Relaxed structures from a DFT study of Mn on Ga's site at the Ga core of the 30° Shockley partial in GaAs (F-43m)

They can include metastable forms and reference structures, such as a clean host or a free molecule. Learned potentials proposed many of the starting structures, and made any amorphous part.

The defect in the dipole's cell (As288Ga287Mn, charge -2, net moment 4 μB), relaxed in r2SCAN:
576
Lattice="21.4436 -19.6645 0.9696 20.3312 19.6645 -0.8532 0 0 16.0337" pbc="T T T"
As 12.494 9.409 -0.366
Ga 28.73 10.224 -0.283
As 17.197 6.133 -0.189
As 24.157 6.122 -0.152
Ga 19.518 6.943 -0.154
Ga 26.465 6.935 -0.202
As 19.491 9.395 -0.166
As 26.432 9.387 -0.207
Ga 14.829 10.221 -0.238
Ga 21.808 10.21 -0.158
As 14.853 12.678 -0.213
Ga 24.225 3.67 -0.098
As 21.807 12.663 -0.123
Ga 17.184 13.494 -0.134
Ga 24.118 13.48 -0.147
As 17.243 15.945 -0.054
As 24.139 15.933 -0.073
Ga 15.214 0.411 0.039
Ga 19.57 16.781 -0.019
As 12.968 -0.458 0.109
Ga 26.862 -2.858 0.233
Ga 12.99 -2.919 0.276
As 31.638 -3.587 0.387
Ga 10.736 -6.305 0.469
Ga 31.62 -6.063 0.487
As 10.759 -3.897 0.472
As 8.397 -7.008 0.6
Ga 6.104 -2.9 0.728
Ga 33.987 -2.773 0.869
As 6.141 -0.427 0.888
Ga 3.9 0.44 0.976
As 41.21 -0.423 1.108
Ga 38.915 0.396 1.118
As 4.22 2.885 1.208
As 34.078 -0.353 1.306
Ga 6.584 3.682 1.278
As 6.637 6.143 1.372
Ga 34.504 3.773 1.502
As 34.522 6.212 1.556
Ga 8.982 6.933 1.551
Ga 11.329 10.261 1.611
As 11.43 2.81 1.673
As 32.207 2.981 1.693
As 13.691 6.132 1.715
Ga 29.919 6.99 1.674
As 29.897 9.431 1.697
As 9.588 -0.623 1.772
Ga 13.746 3.674 1.79
As 27.629 6.131 1.793
Ga 16.019 6.948 1.8
As 16.003 9.403 1.779
As 22.966 9.39 1.842
Ga 18.328 10.216 1.836
Ga 25.277 10.204 1.806
As 25.269 12.655 1.837
As 18.439 2.858 1.903
As 25.387 2.855 1.912
Ga 20.75 3.672 1.916
Ga 27.689 3.673 1.854
As 20.685 6.125 1.859
Ga 22.998 6.938 1.852
As 18.341 12.67 1.871
Ga 20.661 13.49 1.893
As 23.222 -0.419 2.047
As 30.02 -0.41 1.971
Ga 11.777 0.393 2.044
Ga 25.523 0.402 2.009
As 20.708 15.944 1.974
Ga 23.023 16.775 1.96
As 16.3 -0.416 2.089
Ga 18.59 0.409 2.054
As 18.726 -16.795 2.203
Ga 21.03 -15.962 2.178
As 21.044 -3.683 2.187
Ga 16.415 -2.87 2.206
Ga 23.356 -2.87 2.189
As 21.106 -13.502 2.252
Ga 16.498 -12.664 2.315
Ga 23.423 -12.685 2.264
As 16.504 -10.213 2.339
As 23.449 -10.227 2.289
Ga 18.812 -9.402 2.291
Ga 25.773 -9.413 2.334
As 25.765 -6.957 2.305
As 18.791 -6.95 2.273
Ga 14.163 -6.161 2.343
Ga 21.102 -6.136 2.255
As 14.126 -3.709 2.291
As 28.048 -3.68 2.282
Ga 30.37 -2.82 2.313
Ga 28.091 -6.134 2.375
Ga 9.566 -3.013 2.407
Ga 32.146 0.633 2.427
As 30.449 -10.255 2.478
Ga 11.884 -9.448 2.464
As 11.873 -7.011 2.486
As 32.794 -6.929 2.529
Ga 7.242 -6.196 2.621
As 7.256 -3.753 2.677
Ga 35.14 -6.144 2.752
As 35.192 -3.692 2.833
Ga 7.499 0.404 2.777
Ga 37.544 -2.88 2.93
As 2.819 -0.424 2.978
Ga 0.54 0.419 3.032
As 37.766 -0.426 3.125
Ga 35.464 0.35 3.225
As 7.804 2.825 3.268
As 35.609 2.85 3.462
Ga 10.179 3.593 3.605
As 10.165 6.078 3.584
Ga 33.379 7.007 3.574
As 12.497 9.41 3.643
Ga 31.097 3.846 3.693
As 31.053 6.264 3.688
Ga 12.495 6.936 3.693
Ga 28.742 10.229 3.721
As 14.936 2.856 3.836
As 28.848 2.862 3.85
As 17.196 6.128 3.82
Ga 26.471 6.948 3.802
As 19.495 9.395 3.842
As 26.437 9.399 3.8
Ga 14.83 10.223 3.772
As 14.85 12.683 3.801
As 21.92 2.855 3.932
Ga 17.257 3.674 3.887
Ga 24.224 3.67 3.909
As 24.164 6.125 3.855
Ga 19.517 6.941 3.856
Ga 21.812 10.213 3.851
As 21.821 12.668 3.884
Ga 17.182 13.494 3.877
Ga 24.135 13.49 3.86
As 24.184 15.947 3.929
Ga 22.059 0.403 4.04
Ga 28.902 0.379 3.994
As 17.235 15.949 3.967
Ga 19.564 16.778 3.994
As 12.793 -0.437 4.129
As 19.764 -0.415 4.061
As 26.617 -0.423 4.064
Ga 15.092 0.409 4.058
As 22.184 -16.782 4.173
Ga 17.572 -15.976 4.226
Ga 24.513 -15.955 4.19
As 17.576 -3.686 4.214
As 24.528 -3.692 4.218
Ga 19.876 -2.866 4.181
As 17.638 -13.511 4.299
As 24.585 -13.498 4.27
Ga 19.946 -12.688 4.264
Ga 26.918 -12.688 4.336
As 19.965 -10.228 4.292
Ga 22.28 -9.412 4.29
As 15.327 -6.957 4.341
As 22.264 -6.957 4.27
Ga 17.63 -6.137 4.277
Ga 24.584 -6.145 4.293
Ga 12.947 -2.888 4.28
Ga 26.846 -2.867 4.251
As 13.047 -10.225 4.45
As 26.951 -10.224 4.351
Ga 15.349 -9.405 4.354
As 29.299 -6.932 4.405
As 31.659 -3.578 4.394
Ga 29.286 -9.406 4.457
Ga 10.689 -6.155 4.475
Ga 31.631 -6.06 4.494
As 10.656 -3.694 4.476
As 8.393 -6.99 4.608
Ga 6.171 -2.894 4.731
Ga 34.045 -2.835 4.842
As 6.386 -0.431 4.829
Ga 4.076 0.412 4.935
Ga 32.236 0.658 4.893
As 41.148 -0.422 5.128
Ga 38.852 0.409 5.184
As 4.25 2.871 5.205
As 34.367 -0.425 5.282
Ga 6.605 3.666 5.274
As 6.65 6.133 5.368
Ga 34.518 3.749 5.487
As 34.535 6.193 5.55
Ga 8.99 6.927 5.555
Ga 11.33 10.259 5.62
As 11.402 2.804 5.689
As 32.229 2.986 5.655
As 13.685 6.122 5.726
Ga 29.906 7.013 5.715
As 29.891 9.45 5.72
Ga 13.728 3.659 5.805
Ga 27.676 3.683 5.834
As 27.62 6.14 5.804
Ga 16.015 6.94 5.808
As 16.005 9.396 5.785
Ga 18.33 10.213 5.842
Ga 25.276 10.203 5.816
As 18.439 2.859 5.913
As 25.377 2.857 5.922
Ga 20.75 3.671 5.926
As 20.686 6.124 5.867
Ga 22.998 6.936 5.859
As 22.966 9.389 5.851
As 18.348 12.668 5.874
As 25.267 12.652 5.851
Ga 20.668 13.491 5.896
As 30.227 -0.353 5.965
Ga 18.586 0.408 6.041
As 20.725 15.945 5.973
Ga 23.043 16.783 5.955
As 16.295 -0.415 6.061
As 23.187 -0.422 6.075
Ga 11.6 0.378 6.121
Ga 25.475 0.402 6.052
As 18.714 -16.79 6.22
Ga 21.03 -15.962 6.189
As 21.036 -3.686 6.201
Ga 16.401 -2.866 6.204
Ga 23.346 -2.873 6.201
As 21.101 -13.503 6.262
Ga 16.505 -12.669 6.319
Ga 23.421 -12.682 6.273
As 16.503 -10.217 6.348
As 23.45 -10.224 6.297
Ga 18.81 -9.405 6.301
Ga 25.776 -9.409 6.342
As 18.786 -6.951 6.286
As 25.774 -6.95 6.312
Ga 14.156 -6.148 6.344
Ga 21.096 -6.139 6.267
As 14.109 -3.697 6.284
As 28.073 -3.66 6.286
Ga 30.402 -2.786 6.318
As 11.861 -6.988 6.449
Ga 28.103 -6.121 6.38
As 30.452 -10.259 6.486
Ga 11.877 -9.426 6.453
As 32.791 -6.931 6.54
Ga 7.237 -6.194 6.638
Ga 9.535 -2.962 6.563
As 7.242 -3.758 6.717
Ga 35.133 -6.144 6.77
As 35.175 -3.688 6.867
As 2.877 -0.416 6.922
Ga 7.413 0.409 6.932
Ga 37.527 -2.876 6.952
As 9.582 -0.598 7.029
Ga 0.584 0.416 6.994
As 37.703 -0.417 7.193
Ga 35.405 0.443 7.328
As 7.769 2.841 7.295
As 35.601 2.901 7.489
Ga 10.155 3.588 7.62
As 10.16 6.074 7.598
Ga 33.377 6.993 7.574
Ga 31.089 3.74 7.685
As 31.069 6.19 7.684
Ga 12.489 6.933 7.701
As 12.496 9.406 7.65
Ga 28.727 10.237 7.736
As 14.941 2.85 7.845
As 28.817 2.885 7.847
As 17.196 6.132 7.83
Ga 26.463 6.94 7.816
As 26.431 9.392 7.811
Ga 14.833 10.213 7.777
As 14.86 12.67 7.801
Ga 28.992 0.437 7.925
As 21.915 2.852 7.945
Ga 17.252 3.679 7.895
Ga 24.222 3.671 7.922
As 24.155 6.124 7.867
Ga 19.517 6.942 7.863
As 19.494 9.395 7.85
Ga 21.81 10.212 7.859
As 21.814 12.666 7.894
Ga 17.19 13.49 7.88
Ga 24.126 13.489 7.869
As 24.16 15.942 7.943
As 26.691 -0.41 8.037
As 17.253 15.944 7.965
Ga 19.585 16.777 7.995
As 12.897 -0.43 8.112
As 19.723 -0.415 8.078
Ga 15.158 0.401 8.063
Ga 22.023 0.4 8.062
As 22.195 -16.786 8.173
Ga 17.581 -15.966 8.249
Ga 24.526 -15.962 8.186
As 17.555 -3.682 8.222
As 24.537 -3.685 8.222
Ga 19.859 -2.866 8.19
Ga 26.857 -2.859 8.25
As 17.639 -13.504 8.312
As 24.589 -13.504 8.27
Ga 19.948 -12.686 8.276
Ga 26.925 -12.7 8.336
As 19.968 -10.228 8.3
Ga 22.283 -9.411 8.298
As 15.31 -6.955 8.348
As 22.27 -6.955 8.276
Ga 17.615 -6.136 8.286
Ga 24.59 -6.14 8.299
Ga 12.95 -2.885 8.292
As 26.952 -10.233 8.356
Ga 15.338 -9.407 8.36
As 29.294 -6.937 8.413
As 31.642 -3.588 8.406
As 13.03 -10.22 8.45
Ga 29.285 -9.411 8.463
Ga 10.725 -6.246 8.492
Ga 31.624 -6.067 8.507
As 10.716 -3.84 8.496
As 8.396 -6.994 8.62
Ga 6.128 -2.871 8.748
Ga 34.004 -2.806 8.866
As 6.219 -0.406 8.914
Ga 3.963 0.424 8.978
As 41.223 -0.424 9.112
Ga 38.93 0.405 9.173
As 4.227 2.878 9.223
As 34.153 -0.366 9.273
Ga 6.588 3.675 9.29
As 6.64 6.138 9.386
Ga 34.5 3.739 9.542
As 34.529 6.185 9.558
Ga 8.985 6.926 9.565
Ga 11.329 10.254 9.628
As 11.415 2.799 9.696
As 32.194 3.001 9.696
As 13.687 6.127 9.733
Ga 29.914 6.999 9.699
As 29.894 9.439 9.716
Ga 13.728 3.666 9.806
As 27.626 6.135 9.812
Ga 16.014 6.945 9.818
As 16.001 9.402 9.798
Ga 25.274 10.205 9.824
As 18.431 2.857 9.922
As 25.387 2.856 9.93
Ga 20.744 3.671 9.935
Ga 27.688 3.678 9.875
As 20.681 6.123 9.877
Ga 22.994 6.937 9.871
As 22.964 9.39 9.86
Ga 18.328 10.214 9.851
As 18.343 12.668 9.887
As 25.266 12.655 9.857
Ga 20.663 13.491 9.907
As 9.514 -0.605 9.96
As 30.041 -0.413 9.976
Ga 25.52 0.402 10.031
As 20.715 15.945 9.991
Ga 23.033 16.779 9.973
As 16.266 -0.413 10.114
As 23.219 -0.42 10.064
Ga 11.696 0.371 10.093
Ga 18.563 0.407 10.076
As 18.73 -16.794 10.229
Ga 21.041 -15.964 10.194
As 21.041 -3.685 10.202
Ga 16.394 -2.864 10.225
Ga 23.353 -2.871 10.205
As 21.106 -13.506 10.269
Ga 16.5 -12.673 10.333
Ga 23.426 -12.689 10.278
As 23.449 -10.23 10.304
Ga 18.81 -9.406 10.306
Ga 25.773 -9.417 10.347
As 18.788 -6.953 10.286
As 25.765 -6.96 10.319
Ga 21.099 -6.138 10.27
As 14.101 -3.691 10.305
As 28.047 -3.681 10.295
Ga 30.37 -2.829 10.334
As 16.502 -10.221 10.351
Ga 14.15 -6.144 10.362
Ga 28.091 -6.137 10.39
Ga 32.169 0.659 10.385
As 30.45 -10.261 10.495
Ga 11.877 -9.428 10.48
As 11.858 -6.987 10.505
As 32.793 -6.938 10.546
Ga 9.546 -2.956 10.479
Ga 7.236 -6.19 10.641
As 7.251 -3.753 10.705
Ga 35.14 -6.157 10.762
As 35.194 -3.709 10.838
Ga 37.547 -2.886 10.949
Ga 7.527 0.4 10.91
As 2.85 -0.421 10.981
Ga 0.567 0.417 11.04
As 37.789 -0.435 11.158
Ga 35.487 0.332 11.254
As 7.781 2.839 11.302
As 35.614 2.836 11.497
Ga 10.156 3.587 11.617
As 10.163 6.074 11.606
Ga 33.383 6.998 11.579
Ga 31.106 3.836 11.728
As 31.057 6.255 11.703
Ga 12.49 6.933 11.71
As 12.495 9.407 11.661
Ga 28.741 10.225 11.742
As 17.19 6.125 11.838
Ga 26.47 6.947 11.822
As 26.435 9.398 11.818
Ga 14.826 10.227 11.79
As 14.844 12.688 11.822
As 14.925 2.849 11.853
As 21.919 2.854 11.948
As 28.853 2.86 11.865
Ga 17.248 3.67 11.906
Ga 24.224 3.67 11.927
As 24.163 6.124 11.872
Ga 19.512 6.939 11.873
As 19.49 9.394 11.859
Ga 21.808 10.212 11.868
As 21.816 12.667 11.902
Ga 17.179 13.491 11.891
Ga 24.129 13.489 11.877
Ga 28.927 0.378 12.007
As 17.233 15.94 11.985
As 24.174 15.946 11.953
Ga 19.56 16.779 12.006
As 19.764 -0.416 12.071
As 26.635 -0.421 12.075
Ga 15.061 0.402 12.101
Ga 22.058 0.402 12.055
As 22.186 -16.784 12.191
Ga 24.514 -15.958 12.2
As 17.574 -3.688 12.223
As 24.53 -3.692 12.232
Ga 19.874 -2.868 12.195
As 12.749 -0.434 12.194
Ga 17.574 -15.982 12.258
As 17.638 -13.514 12.318
As 24.585 -13.5 12.285
Ga 19.946 -12.69 12.282
Ga 26.918 -12.69 12.347
As 19.965 -10.23 12.307
Ga 22.281 -9.413 12.305
As 15.326 -6.958 12.348
As 22.265 -6.958 12.283
Ga 17.629 -6.139 12.291
Ga 24.585 -6.146 12.308
Ga 12.936 -2.882 12.312
Ga 26.849 -2.867 12.267
As 26.949 -10.228 12.366
Ga 15.349 -9.407 12.365
As 29.292 -6.942 12.42
As 31.645 -3.603 12.404
As 13.049 -10.232 12.45
Ga 29.282 -9.412 12.472
Ga 10.683 -6.152 12.514
Ga 31.621 -6.075 12.511
As 10.646 -3.69 12.529
As 8.389 -6.994 12.626
Ga 6.16 -2.901 12.751
Ga 34.024 -2.856 12.828
As 6.346 -0.436 12.899
Ga 32.299 0.62 12.864
Ga 4.049 0.417 12.982
As 41.172 -0.422 13.128
Ga 38.88 0.399 13.226
As 4.24 2.876 13.227
As 34.402 -0.5 13.265
Ga 6.59 3.685 13.29
As 6.642 6.145 13.39
Ga 34.54 3.756 13.542
As 34.536 6.201 13.557
Ga 8.986 6.932 13.57
Ga 11.328 10.262 13.637
As 11.38 2.783 13.718
As 32.256 2.951 13.666
As 13.676 6.112 13.744
Ga 29.914 6.999 13.735
As 29.895 9.437 13.736
Ga 13.717 3.646 13.821
As 27.624 6.136 13.819
Ga 16.007 6.936 13.825
As 15.997 9.395 13.803
Ga 25.273 10.199 13.833
As 18.441 2.857 13.926
As 25.382 2.855 13.937
Ga 20.751 3.671 13.941
Ga 27.681 3.679 13.851
As 20.684 6.124 13.883
Ga 22.997 6.936 13.875
As 22.963 9.387 13.868
Ga 18.324 10.211 13.86
As 25.26 12.647 13.869
As 18.34 12.665 13.893
Ga 20.659 13.489 13.913
As 30.263 -0.353 13.968
As 20.709 15.944 13.992
Ga 23.024 16.78 13.973
As 16.315 -0.422 14.071
As 23.197 -0.422 14.086
Ga 18.6 0.408 14.054
Ga 25.487 0.4 14.063
Ga 21.022 -15.961 14.206
As 21.041 -3.686 14.213
Ga 16.413 -2.874 14.221
Ga 23.351 -2.873 14.216
As 18.712 -16.79 14.251
As 21.103 -13.501 14.279
Ga 16.505 -12.664 14.337
Ga 23.421 -12.68 14.288
As 23.45 -10.222 14.313
Ga 18.813 -9.403 14.316
As 18.79 -6.951 14.298
As 25.774 -6.949 14.328
Ga 21.1 -6.138 14.281
As 14.124 -3.711 14.293
As 28.074 -3.66 14.301
Ga 30.404 -2.788 14.33
Ga 11.618 0.374 14.253
As 16.506 -10.213 14.359
Ga 25.776 -9.408 14.358
Ga 14.165 -6.162 14.359
Ga 28.103 -6.121 14.396
As 30.45 -10.257 14.503
Ga 11.884 -9.45 14.463
As 11.874 -7.014 14.459
As 32.791 -6.929 14.557
Ga 9.528 -3.012 14.635
Ga 7.233 -6.212 14.655
As 7.227 -3.774 14.739
Ga 35.129 -6.117 14.792
As 35.166 -3.665 14.885
Ga 37.534 -2.847 14.964
As 2.845 -0.417 14.952
Ga 0.561 0.416 15.018
Ga 7.337 0.428 14.989
As 37.703 -0.409 15.184
As 9.512 -0.617 15.26
As 7.755 2.852 15.313
Mn 35.358 0.458 15.362
As 35.624 2.937 15.532
Ga 10.148 3.6 15.641
As 10.154 6.082 15.616
Ga 33.381 6.988 15.588
Ga 31.109 3.706 15.703
As 31.08 6.167 15.699
Ga 12.488 6.935 15.719
Ga 29.01 0.436 15.93
As 14.949 2.852 15.859
As 28.825 2.881 15.861
Ga 17.262 3.681 15.909
As 26.704 -0.41 16.049
As 21.919 2.852 15.959
As 19.739 -0.416 16.089
Ga 22.036 0.399 16.074
As 22.186 -16.785 16.193
Ga 24.513 -15.957 16.204
As 17.569 -3.688 16.237
As 24.541 -3.682 16.239
Ga 19.87 -2.868 16.205
Ga 17.568 -15.926 16.273
As 17.653 -13.474 16.33
As 24.585 -13.499 16.289
Ga 19.957 -12.668 16.293
As 19.975 -10.213 16.317
Ga 22.289 -9.402 16.315
As 22.274 -6.948 16.293
Ga 17.624 -6.141 16.302
Ga 24.593 -6.136 16.316
Ga 26.918 -12.693 16.356
As 26.949 -10.229 16.375
Ga 15.342 -9.414 16.375
As 15.32 -6.963 16.363
As 29.291 -6.936 16.431
As 13.035 -10.229 16.464
Ga 29.282 -9.408 16.48
